Relaxed structures: amorphous B39Si37N24 at 2.796 g/cm³

A learned potential made each cell by melting and quenching, and DFT then relaxed it at 0 K.

A cell of the glass, at a fixed density (B38N24Si36), relaxed in r2SCAN+rVV10:
98
Lattice="10.1448 0 0 0 10.1448 0 0 0 10.1448" pbc="T T T"
N 4.899 8.329 0.029
B 2.762 1.346 0.051
Si 7.352 10.124 0.055
B 1.141 2.08 0.222
Si 0.244 9.058 0.16
B 8.973 4.652 0.296
N 9.794 7.472 0.282
B 1.836 4.927 0.388
Si 5.399 3.734 0.615
B 9.555 1.689 0.681
N 9.033 0.186 0.826
B 4.882 9.446 0.945
Si 4.226 7.007 0.993
B 2.642 10.137 1.018
N 5.967 0.231 1.135
Si 8.207 7.379 1.088
B 7.775 5.48 1.191
N 1.503 9.27 1.267
Si 3.775 2.442 1.513
B 9.206 3.279 1.521
N 3.723 9.573 1.828
B 0.453 2.248 1.884
B 6.442 4.643 2.022
B 9.275 5.103 2.016
Si 0.951 5.89 1.98
Si 2.579 8.151 2.045
Si 1.828 3.664 2.066
B 8.007 4.045 2.401
N 8.321 8.29 2.628
Si 8.792 9.953 2.619
Si 5.901 0.444 2.825
Si 5.363 6.105 2.827
N 4.529 1.685 3.141
N 7.545 0.846 3.195
B 0.832 1.25 3.189
N 0.061 0.076 3.586
B 6.944 3.83 3.669
B 1.689 4.915 3.773
N 2.679 8.052 3.796
N 5.6 9.233 3.804
Si 3.651 4.979 3.932
B 3.362 1.201 4.048
N 2.033 1.689 3.981
Si 1.393 6.906 4.015
Si 5.109 3.196 4.109
Si 8.537 7.397 4.11
Si 8.451 5.088 4.172
Si 7.671 2.07 4.412
Si 4.033 8.868 4.43
N 0.027 7.825 4.6
B 0.327 9.308 4.711
N 3.636 0.26 5.101
B 1.094 4.003 5.062
Si 5.858 6.538 5.098
B 6.177 8.981 5.203
B 1.533 2.257 5.279
N 7.269 7.798 5.38
B 9.638 4.386 5.591
Si 9.541 2.464 5.663
N 4.883 8.031 5.693
N 0.712 9.764 5.993
Si 6.77 0.642 6.275
B 2.249 3.56 6.344
Si 3.744 4.892 6.258
B 0.736 1.06 6.421
Si 5.54 3.068 6.376
B 3.302 0.446 6.461
B 5.718 5.052 6.463
B 0.919 4.748 6.623
B 2.273 1.841 6.961
Si 7.627 7.68 7.182
Si 0.286 8.699 7.328
Si 9.181 4.772 7.44
Si 4.51 8.215 7.407
B 8.333 0.216 7.492
B 9.408 1.542 7.529
N 8.739 8.889 7.481
N 3.715 9.739 7.545
Si 1.12 6.534 7.578
N 8.069 6.088 7.669
B 5.655 1.735 7.863
B 1.624 3.552 7.887
Si 3.354 6.361 7.962
N 6.123 8.009 8.011
Si 6.656 5.118 8.142
B 8.768 3.054 8.264
B 7.011 0.811 8.436
Si 1.158 1.031 8.474
Si 3.837 1.103 8.484
N 0.852 9.51 8.77
Si 6.818 2.918 9.102
B 10.07 2.396 9.189
B 6.15 8.139 9.436
B 1.412 3.614 9.503
Si 0.222 5.939 9.682
Si 3.732 5.196 9.917
B 8.671 2.975 10.038
N 7.374 8.403 10.119

A cell of the glass, at a fixed density (B40N24Si38), relaxed in r2SCAN+rVV10:
102
Lattice="10.2923 0 0 0 10.2923 0 0 0 10.2923" pbc="T T T"
B 7.296 7.04 0.116
N 6.3 10.253 0.141
Si 5.657 8.651 0.262
Si 5.997 3.719 0.42
N 7.968 1.524 0.552
N 0.12 0.978 0.755
B 1.984 6.421 0.929
N 2.609 1.512 0.958
Si 0.075 6.815 1.012
Si 2.203 8.359 0.955
N 0.431 8.528 0.989
B 1.281 1.946 1.06
B 6.563 5.808 1.078
B 6.933 0.711 1.172
N 1.012 3.356 1.185
B 9.158 1.585 1.32
B 4.912 5.277 1.497
B 6.959 7.689 1.591
Si 9.962 9.75 1.799
B 5.083 3.604 2.122
Si 3.583 2.244 2.247
B 5.415 8.093 2.198
B 5.915 6.463 2.43
N 4.389 0.745 2.548
B 9.53 5.756 2.472
N 2.635 9.066 2.517
N 6.949 0.433 2.606
Si 7.911 9.104 2.646
B 3.868 9.747 2.65
N 9.27 1.801 2.745
Si 0.643 4.22 2.7
Si 2.367 5.782 2.749
B 6.716 3.489 2.948
Si 7.626 5.258 2.971
B 5.598 0.273 3.23
N 5.106 9.024 3.292
N 0.416 10.178 3.28
B 10.271 1.171 3.626
Si 7.729 1.956 3.579
Si 4.547 5.686 3.553
B 5.446 3.791 3.874
B 2.711 2.845 4.02
Si 1.636 9.184 3.988
Si 9.772 6.791 4.162
B 0.995 3.232 4.363
B 3.926 3.939 4.477
Si 1.746 6.826 4.702
B 5.002 9.299 4.733
N 5.574 0.379 4.789
N 0.528 1.811 4.832
N 2.944 1.66 5
Si 8.428 8.743 4.974
Si 7.836 5.99 5.275
Si 7.336 0.535 5.437
B 1.773 1.003 5.351
Si 8.627 3.776 5.445
B 5.125 3.33 5.505
Si 4.487 1.484 5.783
Si 1.395 4.638 5.753
Si 5.092 6.647 5.792
B 4.39 8.543 6.022
B 1.708 9.747 6.008
B 3.098 7.306 6.134
Si 9.635 1.688 6.235
Si 3.525 4.207 6.534
Si 10.042 9.642 6.463
Si 6.678 3.653 6.658
Si 7.644 7.613 6.878
B 2.878 8.868 6.926
B 5.772 8.126 7.146
B 3.737 6.079 7.223
N 0.652 5.148 7.267
Si 6.716 1.501 7.449
Si 9.619 4.066 7.544
B 4.747 0.754 7.636
N 0.018 2.443 7.635
B 4.58 9.365 7.582
B 2.533 7.317 7.795
B 5.314 6.596 7.857
B 1.111 2.141 8.487
Si 3.585 3.077 8.536
Si 6.152 4.954 8.457
Si 1.173 6.136 8.558
B 5.109 8.088 8.727
B 3.402 8.569 8.696
Si 9.249 9.607 8.658
N 4.029 1.446 8.779
B 3.917 6.869 8.779
N 1.401 0.803 8.932
Si 8.603 7.475 9.029
N 1.937 3.202 9.077
Si 7.507 0.651 9.344
N 4.703 4.142 9.381
N 9.957 6.417 9.514
B 0.243 0.412 9.648
Si 9.176 4.673 9.701
Si 2.909 0.648 9.791
N 3.008 9.249 9.988
B 7.319 5.175 10.054
N 2.027 5.345 10.073
B 1.488 3.963 10.235
Si 3.81 5.575 10.189

A cell of the glass, at a fixed density (B38N24Si36), relaxed in r2SCAN+rVV10:
98
Lattice="10.1448 0 0 0 10.1448 0 0 0 10.1448" pbc="T T T"
Si 8.271 9.499 0.149
B 6.628 4.376 0.237
Si 0.362 6.381 0.258
B 7.864 6.581 0.387
N 0.806 8.033 0.44
B 5.425 3.233 0.614
N 7.629 7.973 0.64
B 3.879 9.247 0.614
N 4.879 8.192 0.68
N 2.556 4.426 1.017
N 6.943 5.587 1.002
Si 9.36 1.691 1.059
N 9.613 10.082 1.137
B 6.97 0.605 1.241
N 1.664 1.592 1.259
B 0.132 8.836 1.509
N 3.687 0.029 1.706
Si 6.31 8.364 1.665
Si 4.029 4.021 1.756
N 0.546 5.646 1.787
N 7.736 1.784 1.884
B 1.419 4.496 1.855
B 2.578 0.857 2.015
N 6.323 9.909 2.295
B 0.752 2.137 2.392
Si 6.276 2.695 2.379
N 4.652 5.454 2.488
Si 6.326 5.774 2.646
N 10.073 8.158 2.841
N 1.225 3.502 2.925
Si 4.828 0.166 2.973
B 8.803 2.026 3.027
N 6.5 7.42 2.994
Si 0.831 6.692 3.084
N 2.49 7.198 3.35
N 4.988 1.795 3.449
Si 3.216 2.643 3.424
N 8.79 3.435 3.409
Si 1.542 0.86 3.898
Si 3.824 6.155 3.862
Si 2.483 8.789 4.08
Si 0.077 4.042 4.165
N 6.91 5.255 4.176
N 4.085 9.447 4.245
Si 7.379 3.671 4.408
N 0.277 5.754 4.403
B 6.554 7.742 4.412
Si 9.361 8.639 4.407
Si 8.844 0.722 4.566
Si 3.678 4.179 5.115
Si 5.399 2.256 5.157
B 6.725 6.251 5.233
B 5.087 6.976 5.196
Si 5.292 8.99 5.357
B 8.005 7.472 5.501
Si 6.918 0.524 5.902
Si 9.943 6.466 5.913
B 10.018 3.399 6.004
Si 1.167 8.607 5.976
B 9.158 1.926 6.205
Si 1.925 0.82 6.262
B 8.188 3.471 6.255
B 5.607 6.171 6.594
B 4.589 7.64 6.794
B 0.566 2.072 6.945
B 7.293 6.331 6.936
Si 2.549 4.819 7.037
Si 4.068 1.536 7.099
B 7.706 1.895 7.11
Si 5.171 4.315 7.163
B 9.692 4.818 7.188
Si 7.655 8.517 7.175
B 0.942 3.711 7.278
Si 2.564 7.226 7.3
B 6.97 3.419 7.526
B 7.952 4.856 7.504
B 5.616 9.042 7.468
B 6.042 7.3 7.884
B 9.261 1.52 7.996
B 4.938 0.183 8.328
Si 9.353 9.628 8.283
B 3.85 4.755 8.55
B 0.591 2.559 8.605
B 7.57 2.254 8.741
B 0.413 4.335 8.782
B 8.96 4.947 8.906
Si 1.259 8.557 8.913
B 7.589 3.936 9.067
Si 3.066 9.935 9.09
Si 3.994 2.926 9.185
N 1.275 5.376 9.37
B 9.191 2.878 9.469
N 3.788 5.963 9.479
Si 5.035 7.03 9.585
Si 6.03 1.38 9.703
Si 2.07 1.772 9.693
N 8.962 6.179 9.707
B 2.624 5.149 9.903

A cell of the glass, at a fixed density (B40N24Si38), relaxed in r2SCAN+rVV10:
102
Lattice="10.2923 0 0 0 10.2923 0 0 0 10.2923" pbc="T T T"
B 0.434 7.37 0.003
N 3.65 6.377 0.255
N 9.292 7.375 0.317
Si 3.111 7.996 0.301
Si 6.844 5.156 0.435
N 1.806 2.596 0.501
B 2.824 5.213 0.49
N 1.442 7.979 0.82
N 10.014 0.705 0.896
Si 4.346 0.365 0.981
Si 6.534 3.077 1.652
N 3.067 4.404 1.676
Si 5.903 8.928 1.721
Si 8.248 10.144 1.655
B 2.202 3.255 1.772
B 3.909 8.869 1.938
Si 8.832 3.448 1.954
Si 8.836 7.832 1.952
Si 6.275 6.679 2.083
Si 0.176 1.756 2.439
Si 1.369 8.026 2.535
B 3.8 7.34 2.84
N 10.199 7.291 2.79
N 4.829 6.314 2.938
Si 5.049 1.323 2.974
N 1.655 2.707 2.984
Si 4.139 4.72 3.05
N 7.696 6.975 2.951
B 3.038 9.89 3.044
B 6.494 10.244 3.093
N 1.657 9.571 3.211
N 2.499 7.027 3.317
B 5.491 3.261 3.369
N 3.667 0.597 3.827
Si 8.772 4.429 4.012
B 9.959 6.59 4.009
Si 0.453 0.128 4.113
Si 8.14 0.457 4.07
B 2.055 5.943 4.155
N 2.92 4.821 4.321
B 8.228 6.502 4.277
B 6.892 3.559 4.439
Si 2.202 3.292 4.546
N 0.729 5.931 4.714
B 9.285 9.268 4.65
B 8.261 2.316 4.762
B 6.277 10.105 4.838
B 5.172 2.763 5.059
B 9.688 3.297 5.336
Si 5.667 8.244 5.275
B 7.477 5.136 5.364
B 9.061 7.756 5.385
Si 3.775 0.894 5.519
N 3.608 2.67 5.458
B 5.751 1.137 5.747
N 0.899 3.014 5.735
B 7.317 7.064 5.692
B 6.912 2.412 5.914
B 6.281 4.034 6.011
Si 7.743 9.216 5.968
Si 0.797 1.215 6.097
B 8.838 4.468 6.233
Si 0.085 5.721 6.334
B 8.63 2.549 6.474
N 9.905 7.362 6.574
B 2.391 0.41 6.912
Si 4.913 4.832 7.093
N 9.558 1.451 7.163
Si 3.352 3.178 7.202
B 1.435 3.672 7.202
Si 4.276 8.164 7.221
B 7.226 3.307 7.386
N 1.302 5.173 7.354
B 2.363 9.017 7.44
Si 5.336 1.03 7.745
Si 7.247 6.735 7.678
Si 0.612 8.153 7.699
Si 8.536 0.091 7.801
B 5.233 6.551 7.875
B 3.305 1.438 8.173
N 0.836 2.982 8.391
B 10.207 1.951 8.475
B 6.416 2.423 8.643
Si 8.023 4.727 8.625
N 9.741 9.282 8.622
B 5.112 9.469 8.562
B 2.327 10.29 8.642
B 1.419 5.71 8.673
N 0.829 6.984 8.953
B 3.437 9.003 8.957
B 3.983 0.305 9.265
Si 8.41 8.041 9.262
Si 0.51 0.155 9.645
Si 7.492 1.149 9.647
Si 4.937 5.787 9.605
N 1.92 4.859 9.743
B 1.165 3.582 9.782
Si 5.292 3.402 9.914
Si 6.607 9.323 9.863
B 9.381 1.634 10.043
Si 3.3 2.182 10.044
Si 9.496 3.733 10.122

A cell of the glass, at a fixed density (B38N24Si36), relaxed in r2SCAN+rVV10:
98
Lattice="10.1448 0 0 0 10.1448 0 0 0 10.1448" pbc="T T T"
N 7.471 4.701 0.105
B 1.975 8.599 0.108
B 2.61 5.293 0.187
B 7.235 10.002 0.316
B 0.189 8.424 0.414
B 4.224 0.311 0.471
B 7.147 1.691 0.529
B 1.118 10.04 0.544
Si 2.026 3.432 0.686
Si 1.371 6.74 0.811
Si 5.192 2.034 0.935
B 0.184 1.169 1.243
B 2.743 9.749 1.218
B 0.293 2.906 1.39
B 3.601 6.151 1.441
B 4.678 7.503 1.616
Si 7.932 7.453 1.744
B 2.926 7.958 1.686
Si 8.452 0.729 1.794
Si 7.699 4.645 1.876
B 9.692 4.379 2.007
B 9.933 7.611 1.972
B 7.17 9.292 2.061
Si 4.998 9.473 2.059
B 1.456 0.342 2.247
B 0.013 5.95 2.247
Si 3.862 3.279 2.325
Si 7.086 2.472 2.476
B 1.12 1.941 2.569
N 7.152 6.134 2.565
B 2.685 1.309 2.909
B 3.695 5.192 2.86
B 0.219 3.213 3.132
Si 5.676 6.838 3.208
Si 0.381 9.086 3.206
B 4.035 0.391 3.613
B 0.178 4.834 3.612
Si 2.319 7.805 3.804
B 3.796 2.078 3.87
Si 2.019 5.368 3.907
N 4.672 5.673 3.935
Si 6.945 9.456 4.046
Si 5.836 1.381 4.111
N 6.064 8.017 4.444
Si 9.44 2.036 4.496
B 9.511 0.006 4.634
Si 3.397 9.434 5.091
B 7.779 3.006 5.222
N 8.256 9.582 5.205
N 6.531 2.312 5.44
Si 9.521 5.064 5.358
Si 2.88 2.854 5.452
Si 1.124 9.598 5.502
N 2.704 4.699 5.591
Si 4.278 5.57 5.572
N 7.93 4.392 5.691
N 9.642 6.696 5.871
Si 1.031 7.412 6.088
Si 5.87 7.774 6.149
Si 0.713 2.548 6.246
B 6.839 5.225 6.212
N 5.498 4.673 6.348
N 4.3 7.111 6.336
N 4.028 2.31 6.618
Si 5.55 3.021 6.611
N 7.046 6.589 6.612
N 0.365 4.309 6.794
B 1.819 5.006 6.939
Si 7.875 9.663 6.866
N 6.214 9.205 6.976
Si 3.726 0.629 7.055
N 1.892 6.475 7.24
Si 8.613 6.944 7.203
N 0.369 1.436 7.569
N 7.971 1.033 7.737
Si 3.383 7.295 7.813
N 8.768 8.524 7.813
B 5.544 0.052 7.919
B 9.166 1.819 7.954
B 9.489 4.408 7.969
B 6.577 1.346 8.099
Si 1.732 0.513 8.196
N 6.199 2.849 8.264
N 8.908 5.696 8.407
N 8.967 3.177 8.467
Si 2.667 4.14 8.623
B 2.728 8.902 8.716
N 4.615 6.624 8.922
B 4.164 9.818 8.955
Si 4.814 3.486 9.334
Si 7.586 3.17 9.489
B 7.99 5.839 9.547
B 4.134 5.417 9.576
Si 8.611 8.694 9.551
Si 3.037 1.714 9.662
B 5.661 9.652 9.653
N 7.549 7.203 10.046
Si 5.578 7.641 9.966

A cell of the glass, at a fixed density (B40N24Si38), relaxed in r2SCAN+rVV10:
102
Lattice="10.2923 0 0 0 10.2923 0 0 0 10.2923" pbc="T T T"
Si 0.553 8.323 0.105
Si 9.219 10.176 0.132
N 8.803 3.141 0.166
Si 7.133 3.405 0.155
Si 8.297 6.565 0.252
N 7.163 5.113 0.658
Si 5.33 5.332 0.651
Si 5.128 7.588 0.681
N 1.632 1.564 1.113
Si 3.341 1.769 1.095
Si 2.791 4.769 1.217
Si 5.328 9.986 1.239
N 6.164 2.664 1.343
Si 0.468 5.187 1.274
B 2.117 8.195 1.423
B 9.401 3.633 1.491
N 3.616 3.259 1.866
B 5.118 3.727 1.866
N 3.981 0.492 2.156
Si 8.076 5.093 2.235
B 6.123 8.549 2.249
Si 8.506 0.896 2.297
Si 7.903 7.636 2.329
B 6.713 1.882 2.39
Si 3.07 6.596 2.539
N 9.591 2.435 2.589
Si 0.959 1.795 2.706
Si 2.587 9.576 2.755
Si 0.85 6.965 2.858
N 1.27 0.26 3.412
B 3.227 2.98 3.487
N 1.746 3.016 3.574
B 5.413 3.825 3.577
N 5.976 2.141 3.687
Si 4.363 1.26 3.846
B 9.16 3.224 3.845
B 8.795 8.346 3.942
B 5.517 8.496 3.864
B 4.245 7.205 4.025
B 8.639 10.06 3.996
N 9.786 4.506 4.14
Si 6.715 5.186 4.113
N 4.083 3.925 4.205
B 3.687 8.807 4.228
B 0.055 7.804 4.597
B 5.776 6.804 4.666
Si 0.943 3.887 4.798
Si 0.516 9.785 4.814
B 4.823 9.92 4.895
N 7.552 0.215 5.043
N 8.479 2.661 4.96
Si 7.008 1.873 5.064
B 6.468 9.484 5.128
Si 8.674 5.419 5.223
B 6.968 7.942 5.295
N 1.866 5.13 5.38
B 8.715 7.421 5.417
B 3.186 7.614 5.358
Si 3.511 4.634 5.631
Si 1.461 6.803 5.628
B 4.413 6.391 5.664
B 3.536 9.161 5.95
N 0.433 2.808 6.089
Si 9.075 0.279 6.169
B 9.305 2.385 6.24
B 5.778 7.069 6.392
N 6.414 2.235 6.618
N 3.134 3.273 6.694
B 4.102 7.659 6.893
Si 5.34 9.293 6.852
Si 1.939 9.889 6.859
B 3.718 1.979 7
B 5.225 1.481 7.176
Si 8.949 8.486 7.233
Si 1.615 2.761 7.292
Si 8.764 4.966 7.408
N 2.496 1.204 7.622
B 1.356 6.917 7.599
B 7.14 2.788 7.691
N 8.624 3.037 7.664
Si 6.691 6.011 7.755
B 0.007 5.899 8.259
B 3.04 7.301 8.255
B 5.681 0.172 8.361
B 1.559 8.471 8.353
B 0.031 7.584 8.461
Si 5.155 4.643 8.743
B 5.148 1.88 8.802
N 0.909 3.359 8.755
B 1.128 4.827 8.821
Si 7.534 9.715 8.778
N 6.288 2.976 8.943
B 2.674 1.04 9.089
Si 9.686 2.614 9.113
Si 2.982 5.436 9.171
Si 6.746 7.69 9.361
N 10.223 1.036 9.517
N 3.94 1.57 9.742
B 4.542 10.283 9.674
Si 3.219 8.578 9.901
B 10.151 6.355 9.955
B 1.295 1.147 10.065
